Relaxed crystal structures

ZrW7 (P4/mmm), relaxed in r2SCAN:
{"group": "P4/mmm", "cell": {"a": 4.528, "c": 6.411}, "sites": [["Zr", "1a", 0, 0, 0], ["W", "1b", 0, 0, 0.5], ["W", "1c", 0.5, 0.5, 0], ["W", "1d", 0.5, 0.5, 0.5], ["W", "4i", 0, 0.5, 0.2562]]}

HfW7 (P4/mmm), relaxed in r2SCAN:
{"group": "P4/mmm", "cell": {"a": 4.52, "c": 6.401}, "sites": [["Hf", "1a", 0, 0, 0], ["W", "1b", 0, 0, 0.5], ["W", "1c", 0.5, 0.5, 0], ["W", "1d", 0.5, 0.5, 0.5], ["W", "4i", 0, 0.5, 0.2558]]}

ZrMo7 (P4/mmm), relaxed in r2SCAN:
{"group": "P4/mmm", "cell": {"a": 4.504, "c": 6.39}, "sites": [["Zr", "1a", 0, 0, 0], ["Mo", "1b", 0, 0, 0.5], ["Mo", "1c", 0.5, 0.5, 0], ["Mo", "1d", 0.5, 0.5, 0.5], ["Mo", "4i", 0, 0.5, 0.2569]]}

ZrMo7 (P4/mmm), relaxed in PBEsol:
{"group": "P4/mmm", "cell": {"a": 4.472, "c": 6.34}, "sites": [["Zr", "1a", 0, 0, 0], ["Mo", "1b", 0, 0, 0.5], ["Mo", "1c", 0.5, 0.5, 0], ["Mo", "1d", 0.5, 0.5, 0.5], ["Mo", "4i", 0, 0.5, 0.2563]]}
